Relaxed surfaces of Ti3TaC2 (R-3m)

Miller indices refer to the conventional cell with roughly a = 6.2 Å, c = 14.5 Å. A slab's termination, or an adsorbate's site, needn't be the most stable one. Unless it was free, the lattice is the bulk crystal's, which may come from another functional.

A (0001) slab with O added as an adsorbate (8 C, 1 O, 4 Ta and 12 Ti atoms), relaxed in r2SCAN with the first 12 atoms held:
25
Lattice="6.1899 0 0 -3.0949 5.3606 0 0 0 22.0434" pbc="T T F"
Ti 0 1.779 6.231
Ti -1.554 4.471 6.231
Ti 1.554 4.471 6.231
Ta 3.095 1.787 6.25
C 0 0 7.288
C 3.095 0.001 7.339
C 1.548 2.68 7.339
C 4.642 2.68 7.339
Ti 1.52 0.878 8.529
Ti 4.67 0.878 8.529
Ta 0 3.574 8.543
Ti 3.095 3.605 8.529
Ti 1.552 2.678 11.027
Ti 4.638 2.678 11.027
Ti 0 5.315 10.985
Ta 3.095 5.303 11.021
C 1.552 0.863 12.194
C 4.638 0.863 12.194
C 0 3.549 12.205
C 3.095 3.549 12.241
Ti 0 1.777 13.266
Ta 3.095 1.682 13.371
Ti -1.452 4.463 13.395
Ti 1.452 4.463 13.395
O 0 5.291 14.469

A (0001) slab with O added as an adsorbate (8 C, 1 O, 4 Ta and 12 Ti atoms), relaxed in r2SCAN with the first 12 atoms held:
25
Lattice="6.1899 0 0 -3.0949 5.3606 0 0 0 22.0434" pbc="T T F"
Ti 0 1.779 6.231
Ti -1.554 4.471 6.231
Ti 1.554 4.471 6.231
Ta 3.095 1.787 6.25
C 0 0 7.288
C 3.095 0.001 7.339
C 1.548 2.68 7.339
C 4.642 2.68 7.339
Ti 1.52 0.878 8.529
Ti 4.67 0.878 8.529
Ta 0 3.574 8.543
Ti 3.095 3.605 8.529
Ta 0.001 0 10.98
Ti -1.479 2.719 11.047
Ti 1.481 2.719 11.047
Ti 0.001 5.282 11.047
C 1.548 0.893 12.18
C 4.644 0.893 12.18
C 3.096 3.574 12.18
C 0.002 3.573 12.328
Ta 3.096 1.786 13.249
Ti 0.001 1.682 13.426
Ti -1.637 4.519 13.426
Ti 1.639 4.519 13.426
O -3.093 5.36 14.447

A (01-12) slab (12 C, 6 Ta and 18 Ti atoms), relaxed in r2SCAN+rVV10 with the first 12 atoms held:
36
Lattice="5.995 0 0 0 6.1763 0 0 0 25.7182" pbc="T T F"
Ti 0.119 0 11.75
Ta 3.043 0 11.832
C 1.591 1.544 11.798
Ta 0.138 3.088 11.764
Ti 3.063 3.088 11.846
C 1.591 4.632 11.798
C 3.182 0 13.948
Ti 1.73 1.564 13.927
C 3.182 3.088 13.948
Ti 1.73 4.612 13.927
Ti 4.633 1.564 13.968
Ti 4.633 4.612 13.968
C 4.478 1.543 7.381
C 4.478 4.633 7.381
Ti 5.919 0 7.582
Ta 5.901 3.088 7.606
Ta 3.049 0 7.722
Ti 3.046 3.088 7.652
Ti 4.527 1.508 9.623
Ti 4.527 4.669 9.623
C 0.004 0 9.671
Ti 1.448 1.526 9.663
C 5.987 3.088 9.674
Ti 1.448 4.65 9.663
Ti 0.26 0 16.14
Ta 3.324 0 16.078
C 4.782 1.54 16.069
Ta 0.254 3.088 16.114
Ti 3.311 3.088 16.065
C 4.782 4.636 16.069
Ti 1.71 1.541 18.073
Ti 1.71 4.636 18.073
Ti 4.888 1.542 18.165
Ti 4.888 4.634 18.165
C 0.293 0 18.337
C 0.289 3.088 18.339

A (0001) slab (12 C, 6 Ta and 18 Ti atoms), relaxed in r2SCAN+rVV10:
36
Lattice="6.1763 0 0 -3.0882 5.3489 0 0 0 26.8477" pbc="T T F"
Ti 0 1.772 7.48
Ta 3.088 1.783 7.498
Ti -1.553 4.463 7.48
Ti 1.553 4.463 7.48
C 0 0 8.543
C 3.088 0 8.586
C -1.544 2.674 8.586
C 1.544 2.674 8.586
Ti 1.518 0.876 9.778
Ti 4.658 0.876 9.778
Ta 0 3.566 9.785
Ti 3.088 3.596 9.778
Ta 0 0 12.269
Ti -1.526 2.685 12.27
Ti 1.526 2.685 12.27
Ti 0 5.328 12.27
C 1.544 0.891 13.424
C 4.632 0.891 13.424
C 0 3.566 13.424
C 3.088 3.566 13.424
Ti 0 1.803 14.578
Ta 3.088 1.783 14.579
Ti -1.526 4.447 14.578
Ti 1.526 4.447 14.578
Ti 1.57 0.906 17.07
Ti 4.606 0.906 17.07
Ti 3.088 3.536 17.07
Ta 0 3.566 17.063
C 0 1.783 18.262
C 3.088 1.783 18.305
C -1.544 4.458 18.262
C 1.544 4.458 18.262
Ta 0 0 19.35
Ti 3.088 0.011 19.368
Ti 1.553 2.669 19.368
Ti 4.623 2.669 19.368

A (02-21) slab (16 C, 8 Ta and 24 Ti atoms), relaxed in r2SCAN+rVV10:
48
Lattice="6.1763 0 0 -3.0882 9.8017 0 0 0 24.1679" pbc="T T F"
Ti -1.529 6.929 7.453
Ti 1.529 6.929 7.453
C 0 5.642 7.742
C 3.088 5.637 7.714
Ti 3.088 1.982 8.125
Ta 0 2.022 8.244
C 1.544 0.626 8.441
C 4.632 0.626 8.441
Ti 1.533 4.39 8.517
Ti 4.643 4.39 8.517
Ta 0 9.143 9.073
Ti 3.088 9.141 9.105
Ti 0 6.426 9.85
Ta 3.088 6.426 9.842
C -1.545 5.098 10.51
C 1.545 5.098 10.51
Ti 1.529 1.33 10.566
Ti 4.647 1.33 10.566
Ta 0 3.737 11.028
Ti 3.088 3.738 11.05
C 0 9.775 11.112
C 3.088 9.79 11.119
Ti -1.565 8.478 11.669
Ti 1.565 8.478 11.669
Ti -1.565 5.738 12.499
Ti 1.565 5.738 12.499
C 3.088 4.426 13.049
Ti 0 0.676 13.118
Ta 3.088 0.678 13.14
C 0 4.441 13.056
Ti 1.559 3.084 13.602
Ti 4.617 3.084 13.602
C -1.545 9.118 13.658
C 1.545 9.118 13.658
Ti 0 7.791 14.318
Ta 3.088 7.79 14.326
Ta 0 5.074 15.095
Ti 3.088 5.075 15.063
Ti 1.555 0.024 15.651
Ti 4.622 0.024 15.651
C 1.544 3.789 15.727
C 4.632 3.789 15.727
Ta 3.088 2.392 15.924
Ti 0 2.432 16.043
C 0 8.574 16.426
C 3.088 8.579 16.454
Ti -1.529 7.288 16.715
Ti 1.529 7.288 16.715

A (1 0 -1 10) slab (32 C, 16 Ta and 48 Ti atoms), relaxed in r2SCAN+rVV10:
96
Lattice="6.1763 0 0 0 18.4694 0 0 0 27.3582" pbc="T T F"
Ti 1.554 4.357 7.609
Ti 4.594 4.367 7.615
Ta 3.085 1.842 8.229
Ti 6.167 1.844 8.201
C 1.56 6.216 8.243
C 6.164 3.853 8.809
C 3.075 3.846 8.906
Ti 1.553 17.664 8.871
Ti 4.619 17.666 8.873
Ti 6.146 5.919 9.437
C 1.536 1.206 9.476
C 4.629 1.215 9.488
Ta 3.12 5.928 9.464
Ta 0.001 15.07 9.581
Ti 3.09 15.077 9.561
C 3.087 17.065 10.122
Ti 1.504 3.239 10.214
Ti 4.66 3.268 10.212
C 6.175 17.076 10.162
Ti 1.537 12.469 10.254
Ti 4.645 12.468 10.253
Ti 3.084 0.606 10.87
Ta 6.172 0.637 10.867
Ti 6.172 9.853 10.931
C 1.546 14.483 10.863
C 4.634 14.483 10.862
Ta 3.103 9.857 10.95
C 0.004 11.873 11.496
C 3.091 11.887 11.541
Ti 1.57 16.535 11.547
Ti 4.607 16.535 11.548
Ti 1.574 7.258 11.66
Ti 4.621 7.285 11.67
C 1.55 9.318 12.229
Ta 0.001 4.758 12.339
Ti 3.085 4.759 12.343
C 4.637 9.329 12.254
Ti 0.002 13.899 12.256
Ta 3.091 13.932 12.26
Ti 1.521 11.361 12.926
Ti 4.662 11.367 12.927
Ti 1.525 2.142 13.005
Ti 4.656 2.153 13.002
C 0.007 6.762 13.029
C 3.09 6.752 13.015
Ta 0.013 8.79 13.647
C 1.545 4.165 13.677
C 4.633 4.173 13.681
Ti 3.085 8.764 13.651
Ta 3.102 18.017 13.711
Ti 6.173 18.043 13.707
C 0.002 1.587 14.343
C 3.095 1.576 14.329
Ti 1.568 6.186 14.356
Ti 4.613 6.196 14.353
Ti 1.574 15.44 14.431
Ti 4.609 15.447 14.432
Ta 3.089 3.58 15.019
Ti 6.174 3.579 15.016
Ta 0.002 12.875 15.098
Ti 3.091 12.908 15.102
C 1.548 17.478 15.104
C 4.638 17.489 15.13
Ti 1.533 1.053 15.688
Ti 4.662 1.08 15.698
Ti 1.519 10.273 15.81
Ti 4.659 10.273 15.812
C 0.003 14.921 15.817
C 3.092 14.935 15.862
Ta 0.015 16.95 16.408
Ti 3.084 16.954 16.427
Ta 3.084 7.701 16.491
Ti 6.172 7.732 16.488
C 1.546 12.325 16.496
C 4.634 12.324 16.495
Ti 1.572 5.071 17.147
Ti 4.592 5.099 17.145
Ti 1.557 14.339 17.106
Ti 4.625 14.339 17.104
C 3.087 9.731 17.196
C 6.175 9.742 17.236
Ti 0.002 11.731 17.797
Ta 3.089 11.737 17.777
Ta 0.032 2.411 17.894
Ti 3.058 2.42 17.921
C 1.541 7.124 17.87
C 4.624 7.132 17.882
C 3.076 4.485 18.55
C 6.163 4.492 18.453
Ti 1.531 9.141 18.485
Ti 4.642 9.144 18.487
C 4.648 2.122 19.115
Ta 6.173 6.496 19.129
Ti 3.079 6.495 19.158
Ti 1.506 3.971 19.744
Ti 4.642 3.982 19.749

A (10-17) slab (24 C, 12 Ta and 36 Ti atoms), relaxed in r2SCAN+rVV10:
72
Lattice="6.1763 0 0 -3.0882 13.3788 0 0 0 27.3218" pbc="T T F"
Ti 1.583 5.674 7.619
Ti 4.622 5.663 7.615
C -1.56 7.578 8.06
Ti 0.009 3.223 8.441
Ta 3.091 3.226 8.47
C 0.013 5.282 8.859
C 3.101 5.285 8.958
Ti 0.029 7.4 9.28
Ta 3.057 7.413 9.304
Ti 1.559 0.645 9.361
Ti 4.619 0.642 9.358
C 1.547 2.714 9.782
C 4.64 2.704 9.77
Ti 1.515 4.83 10.312
Ti 4.674 4.803 10.316
Ti 0.004 11.473 10.329
Ta 3.075 11.472 10.347
C 0 0.174 10.69
C 3.087 0.161 10.655
Ti 3.092 2.245 11.217
Ta 0.004 2.27 11.21
Ti -1.574 8.981 11.348
Ti 1.554 9.008 11.356
C -1.55 11.087 11.683
C 1.54 11.1 11.706
Ti -1.522 13.192 12.137
Ti 1.519 13.198 12.137
Ta -0.002 6.571 12.272
Ti 3.089 6.569 12.276
C -0.008 8.639 12.766
C 3.085 8.624 12.751
Ti 1.517 4.032 13.183
Ti 4.651 4.02 13.186
Ta -0.014 10.728 13.155
Ti 3.091 10.698 13.163
C 1.542 6.117 13.663
C 4.63 6.107 13.659
Ti -1.571 8.192 14.139
Ti 1.563 8.204 14.136
Ti 0.003 1.525 14.158
Ta 3.074 1.496 14.167
C -0.003 3.6 14.571
C 3.08 3.585 14.555
Ti 0.001 5.654 15.046
Ta 3.086 5.653 15.05
Ti -1.522 12.411 15.185
Ti 1.519 12.404 15.185
C 1.539 1.137 15.639
C 4.628 1.123 15.616
Ti 1.515 3.242 15.974
Ti 4.642 3.215 15.966
Ti 0.003 9.979 16.105
Ta 3.092 9.953 16.112
C 3.088 12.05 16.632
C -0.002 12.063 16.667
Ta -0.014 0.751 16.975
Ti 3.092 0.751 16.993
Ti -1.573 7.394 17.01
Ti 1.586 7.421 17.006
C -1.541 9.51 17.539
C 1.551 9.52 17.552
Ta -0.031 4.811 18.017
Ti 3.117 4.824 18.042
Ti -1.529 11.578 17.961
Ti 1.531 11.582 17.964
C 0.013 6.938 18.364
C 3.101 6.942 18.463
Ta 0.002 8.998 18.851
Ti 3.097 9.001 18.881
C 1.528 4.646 19.262
Ti -1.505 6.55 19.703
Ti 1.534 6.561 19.707

A (11-29) slab (32 C, 16 Ta and 48 Ti atoms), relaxed in r2SCAN+rVV10 with the first 40 atoms held:
96
Lattice="10.5941 0 0 1.8004 10.5451 0 0 0 27.6279" pbc="T T F"
Ti 4.973 1.852 11.627
Ti 5.908 7.119 11.646
Ti 10.24 1.846 11.725
Ta 11.141 7.142 11.732
C 8.519 3.067 12.037
C 9.419 8.34 12.037
Ti 6.797 4.289 12.349
Ta 7.697 9.538 12.343
Ti 1.47 4.283 12.447
Ti 2.335 9.561 12.429
C 9.419 0.201 12.75
C 10.319 5.473 12.75
Ti 7.709 1.385 13.071
Ti 8.574 6.664 13.052
Ta 2.347 1.408 13.157
Ti 3.247 6.657 13.15
C 0.625 2.606 13.462
C 1.525 7.879 13.462
Ta 9.497 3.805 13.768
Ti 10.398 9.101 13.774
Ti 4.136 3.828 13.854
Ti 5.071 9.094 13.872
C 2.426 5.012 14.175
C 3.326 10.285 14.175
Ti 10.374 0.93 14.478
Ti 11.31 6.197 14.496
Ti 5.047 0.924 14.576
Ta 5.948 6.219 14.582
C 3.326 2.145 14.887
C 4.226 7.418 14.887
Ti 1.604 3.367 15.199
Ta 2.504 8.616 15.193
Ti 6.871 3.36 15.297
Ti 7.736 8.639 15.279
C 5.126 4.551 15.6
C 6.026 9.824 15.6
Ti 2.516 0.463 15.921
Ti 3.381 5.742 15.903
Ta 7.749 0.486 16.007
Ti 8.648 5.735 16.001
Ti 3.028 8.461 7.618
Ti 3.94 5.693 8.212
Ti 2.98 0.33 8.272
C 2.217 6.788 8.389
C 1.35 1.378 8.628
Ti 4.861 2.847 8.93
Ta 5.69 8.079 8.914
Ti 11.214 7.996 8.981
C 3.18 4.03 9.112
C 3.993 9.258 9.267
Ta 2.198 10.417 9.5
Ti 6.664 5.201 9.606
Ti 1.523 5.256 9.6
Ti 7.552 10.462 9.577
C 4.036 1.161 9.802
C 4.954 6.393 9.893
Ti 2.277 2.396 10.106
Ta 7.569 2.327 10.328
Ti 3.164 7.559 10.272
Ti 8.47 7.588 10.32
C 5.852 3.531 10.605
C 6.744 8.802 10.564
Ta 4.096 4.749 10.97
Ti 9.367 4.748 11.028
Ti 5.016 10.035 10.963
Ti 10.264 10.015 11.022
C 6.731 0.671 11.272
C 7.659 5.926 11.263
C 5.998 1.687 16.358
C 6.915 6.948 16.364
Ta 4.283 2.875 16.597
Ti 9.521 2.891 16.649
Ti 5.202 8.176 16.622
Ti 10.455 8.19 16.701
C 7.779 4.096 17.071
C 8.689 9.374 17.088
Ti 5.131 0.006 17.315
Ti 6.07 5.288 17.326
Ti 10.465 0.022 17.366
Ta 11.379 5.25 17.495
C 8.689 1.229 17.747
C 9.614 6.472 17.799
Ti 1.583 2.378 18.024
Ti 6.995 2.452 18.041
Ta 7.887 7.711 18.039
Ti 2.617 7.77 18.122
C 10.516 3.598 18.489
C 11.424 8.926 18.468
Ta 4.209 10.102 18.549
Ti 8.791 4.763 18.715
Ti 9.743 10.095 18.76
C 1.669 6.261 18.998
C 0.893 0.877 19.232
Ta 9.7 1.936 19.381
Ti 10.648 7.297 19.379
Ti 1.906 9.731 20.015

A (10-10) slab (24 C, 12 Ta and 36 Ti atoms), relaxed in r2SCAN+rVV10 with the first 36 atoms held:
72
Lattice="6.1763 0 0 0 14.4573 0 0 0 26.5008" pbc="T T F"
C 0 0 11.039
C 3.088 0 11.039
Ta 0 3.672 11.039
Ti 3.088 3.664 11.016
Ta 0 10.786 11.039
Ti 3.088 10.793 11.062
Ti 1.524 1.155 11.919
Ti 4.652 1.155 11.919
C 1.544 4.819 11.93
C 4.632 4.819 11.93
Ti 1.564 8.483 11.942
Ti 4.612 8.483 11.942
Ti 0 5.974 12.845
Ta 3.088 5.967 12.822
C 0 9.638 12.822
C 3.088 9.638 12.822
Ti 0 13.303 12.799
Ta 3.088 13.31 12.822
C 1.544 0 13.713
C 4.632 0 13.713
Ti 1.524 3.664 13.725
Ti 4.652 3.664 13.725
Ti 1.564 10.793 13.702
Ti 4.612 10.793 13.702
Ta 0 1.147 14.605
Ti 3.088 1.155 14.628
C 0 4.819 14.605
C 3.088 4.819 14.605
Ta 0 8.491 14.605
Ti 3.088 8.483 14.582
Ti 1.524 5.974 15.485
Ti 4.652 5.974 15.485
C 1.544 9.638 15.496
C 4.632 9.638 15.496
Ti 1.564 13.303 15.508
Ti 4.612 13.303 15.508
Ti 3.088 12.785 7.989
Ta 0 12.798 8.067
C 1.543 14.141 8.274
C 4.634 14.141 8.274
Ti 1.557 3.534 8.624
Ti 4.62 3.534 8.624
Ta 3.088 0.885 9.145
C 0 4.811 9.125
Ti 0 0.91 9.162
C 3.088 4.789 9.152
Ti 0 8.484 9.418
Ta 3.088 8.402 9.562
C 1.544 9.699 10.046
C 4.632 9.699 10.046
Ti 1.549 5.9 10.085
Ti 4.627 5.9 10.085
Ti 1.522 13.198 10.291
Ti 4.654 13.198 10.291
Ti 0 10.895 16.249
Ta 3.088 10.902 16.252
Ti 0 3.715 16.408
Ta 3.088 3.743 16.425
C 0 14.36 16.495
C 3.088 14.412 16.467
Ti 1.547 1.116 17.1
Ti 4.629 1.116 17.1
C 1.549 4.839 17.387
C 4.627 4.839 17.387
Ti 1.526 8.741 17.409
Ti 4.651 8.741 17.409
Ta 0 6.201 17.785
Ti 3.088 6.12 17.945
C 0 10.001 18.242
C 3.088 9.937 18.274
Ti 1.56 11.258 18.555
Ti 4.616 11.258 18.555

A (11-26) slab (24 C, 12 Ta and 36 Ti atoms), relaxed in r2SCAN+rVV10 with the first 30 atoms held:
72
Lattice="8.6074 0 0 4.1754 9.7365 0 0 0 26.2982" pbc="T T F"
Ti 4.514 0.121 11.21
C 6.648 0.088 11.249
Ta 2.312 4.97 11.204
C 4.432 4.956 11.249
Ti 0.174 0.054 11.289
Ta 6.552 4.941 11.295
Ti 4.514 3.022 12.148
C 6.648 3.026 12.199
C 4.432 7.894 12.199
Ti 6.537 7.886 12.226
Ti 10.935 7.903 12.172
Ti 8.781 3.03 12.251
Ta 6.744 1.111 13.104
C 8.864 1.096 13.149
Ti 4.514 5.998 13.11
C 6.648 5.964 13.149
Ta 2.376 1.082 13.194
Ti 8.781 5.931 13.189
Ti 4.514 8.899 14.047
Ti 2.361 4.026 14.126
Ti 6.759 4.043 14.072
C 8.864 4.035 14.099
C 6.648 8.903 14.099
Ti 8.781 8.907 14.151
C 2.472 2.105 15.049
Ti 8.946 2.139 15.009
Ta 6.744 6.988 15.004
C 8.864 6.973 15.049
Ti 4.606 2.071 15.088
Ta 10.984 6.959 15.094
Ta 2.187 2.903 7.644
Ti 8.516 7.685 7.578
C 6.552 7.582 7.689
C 2.248 1.021 8.304
C 8.671 5.806 8.301
Ti 6.583 5.796 8.431
Ti 4.351 1.054 8.497
Ti 10.742 5.901 8.488
Ti 8.758 1.101 8.554
Ta 6.464 8.879 9.24
Ti 8.71 4 9.327
C 8.615 8.842 9.295
Ti 4.333 3.918 9.417
C 2.235 3.986 9.355
Ta 10.732 8.826 9.409
Ti 2.309 2.032 10.319
C 4.47 2.035 10.276
Ti 6.572 2.021 10.326
Ti 4.375 6.895 10.349
Ti 8.705 6.881 10.296
C 10.864 6.911 10.275
C 4.633 0.142 16.046
Ti 2.544 0.184 15.965
Ti 6.779 0.172 15.978
C 2.446 5.03 16.008
Ti 4.614 5.024 16.009
Ti 8.921 5.021 15.96
Ta 2.568 3.118 16.877
C 4.667 3.076 16.938
Ta 6.802 3.089 16.949
Ti 8.944 7.985 16.896
C 11.087 7.951 16.993
Ti 4.639 7.891 17.105
Ti 6.732 5.925 17.736
Ti 4.759 1.175 17.795
Ti 11.175 6 17.818
Ti 8.979 1.212 17.86
C 6.866 1.249 18
C 4.662 6 17.985
Ti 4.718 4.142 18.675
Ta 11.157 9.079 18.704
C 4.53 9.18 18.666

A (10-14) slab (16 C, 8 Ta and 24 Ti atoms), relaxed in r2SCAN+rVV10:
48
Lattice="6.1763 0 0 0 8.6074 0 0 0 26.8789" pbc="T T F"
Ti 1.513 4.283 7.622
Ti 4.647 4.279 7.622
C 4.653 6.246 7.645
C 3.083 4.17 8.913
Ti 3.06 6.34 8.868
Ta 0.044 6.351 8.892
Ta 0.011 2.065 9.018
Ti 3.078 2.05 8.998
C 6.168 4.194 9.004
C 1.544 1.943 10.421
C 4.631 1.912 10.392
Ti 1.575 4.105 10.43
Ti 4.6 4.072 10.442
Ti 1.527 8.422 10.511
Ti 4.661 8.391 10.508
Ti 6.166 1.847 11.926
Ta 3.096 1.869 11.905
Ta 3.084 6.238 11.975
Ti 6.171 6.244 11.98
C 6.175 8.345 11.957
C 3.091 8.357 11.967
C 1.541 6.141 13.441
C 4.63 6.129 13.438
Ti 1.522 8.271 13.411
Ti 4.652 8.26 13.412
Ti 1.564 4.01 13.467
Ti 4.61 3.999 13.468
C 0.003 3.913 14.912
C 3.087 3.925 14.922
Ti 3.083 6.026 14.899
Ta 6.172 6.031 14.904
Ta 0.008 1.794 14.973
Ti 3.078 1.816 14.953
Ti 4.616 3.848 16.368
Ti 1.573 3.879 16.371
Ti 1.511 8.198 16.437
Ti 4.664 8.164 16.449
C 4.632 1.72 16.458
C 1.543 1.75 16.487
Ta 3.099 1.598 17.861
Ti 6.166 1.612 17.881
C 3.079 8.076 17.875
Ta 3.132 5.919 17.987
Ti 6.148 5.93 18.011
C 6.171 8.1 17.966
C 1.565 6.024 19.234
Ti 1.559 7.991 19.257
Ti 4.601 7.987 19.257

A (11-26) slab (24 C, 12 Ta and 36 Ti atoms), relaxed in r2SCAN+rVV10 with the first 36 atoms held:
72
Lattice="8.6074 0 0 4.1754 9.7365 0 0 0 27.1569" pbc="T T F"
Ti 4.771 7.056 11.146
Ti 2.618 2.184 11.225
Ti 7.016 2.201 11.171
C 9.12 2.192 11.198
C 6.904 7.061 11.198
Ti 9.038 7.065 11.249
Ti 0.596 0.296 12.108
C 2.729 0.263 12.148
Ta 7.001 5.146 12.102
C 9.12 5.131 12.148
Ti 4.862 0.229 12.187
Ta 2.633 5.116 12.193
Ti 9.203 3.197 13.046
C 2.729 3.201 13.097
Ti 4.862 3.205 13.149
Ti 7.016 8.078 13.07
C 9.12 8.069 13.097
Ti 11.225 8.061 13.125
Ta 2.825 1.286 14.002
C 4.945 1.271 14.047
C 2.729 6.14 14.047
Ti 9.203 6.173 14.008
Ta 7.065 1.257 14.092
Ti 4.862 6.106 14.087
Ti 9.203 9.074 14.945
Ti 2.84 4.219 14.97
C 4.945 4.21 14.997
Ti 7.05 4.201 15.024
Ti 4.862 9.082 15.049
C 11.336 9.078 14.997
Ti 5.027 2.314 15.907
C 7.161 2.28 15.947
C 4.945 7.148 15.947
Ta 11.433 7.163 15.902
Ti 9.294 2.246 15.986
Ta 7.065 7.134 15.992
Ti 4.558 4.907 7.573
C 4.759 3.022 8.251
Ta 6.842 3.126 8.453
C 11.245 7.818 8.52
Ti 4.591 7.896 8.456
Ta 2.67 3.202 8.637
C 6.939 1.225 9.194
Ti 4.827 1.294 9.35
Ti 2.572 5.978 9.261
C 4.739 6.045 9.258
Ti 6.827 6.047 9.35
Ti 9.068 1.247 9.378
Ta 11.148 9.058 10.107
Ti 4.777 4.131 10.237
C 6.937 4.149 10.228
C 4.695 9.024 10.174
Ti 9.055 4.095 10.295
Ta 6.817 9 10.315
Ti 7.251 0.342 16.844
Ti 5.019 5.216 16.847
C 7.125 5.194 16.912
Ti 9.271 5.255 16.915
C 0.759 0.317 16.989
Ti 2.916 0.262 17.073
Ta 7.252 3.308 17.777
C 9.357 3.307 17.82
Ti 9.201 8.013 17.81
Ti 5.004 8.122 17.768
Ta 2.903 3.371 17.903
C 7.1 8.092 17.966
C 2.841 1.532 18.644
Ti 2.754 6.182 18.603
Ti 0.872 1.441 18.68
Ti 7.211 6.216 18.727
C 9.284 6.269 18.918
Ti 9.439 4.389 19.571
